Relaxed crystal structures

LiGe2Te3 (Pnma), relaxed in r2SCAN+rVV10:
{"group": "Pnma", "cell": {"a": 9.136, "b": 5.564, "c": 12.67}, "sites": [["Li", "4c", 0.1584, 0.25, 0.0951], ["Ge", "4c", 0.1857, 0.25, 0.4223], ["Ge", "4c", 0.192, 0.25, 0.747], ["Te", "4c", 0.3802, 0.25, 0.5822], ["Te", "4c", 0.3822, 0.25, 0.2597], ["Te", "4c", 0.3881, 0.25, 0.9126]]}

Hg2GeTe4 (I-4), relaxed in r2SCANh:
{"group": "I-4", "cell": {"a": 6.155, "c": 12.343}, "sites": [["Hg", "2a", 0, 0, 0], ["Hg", "2c", 0, 0.5, 0.25], ["Ge", "2b", 0, 0, 0.5], ["Te", "8g", 0.2022, 0.2604, 0.6321]]}

LiGe2Te3 (C2/m), relaxed in r2SCAN+rVV10:
{"group": "C2/m", "cell": {"a": 7.248, "b": 12.454, "c": 7.889, "beta": 106.42}, "sites": [["Li", "4h", 0, 0.1639, 0.5], ["Ge", "4g", 0, 0.3279, 0], ["Ge", "4i", 0.0486, 0, 0.1593], ["Te", "4i", 0.7529, 0, 0.2777], ["Te", "8j", 0.2423, 0.1772, 0.2424]]}
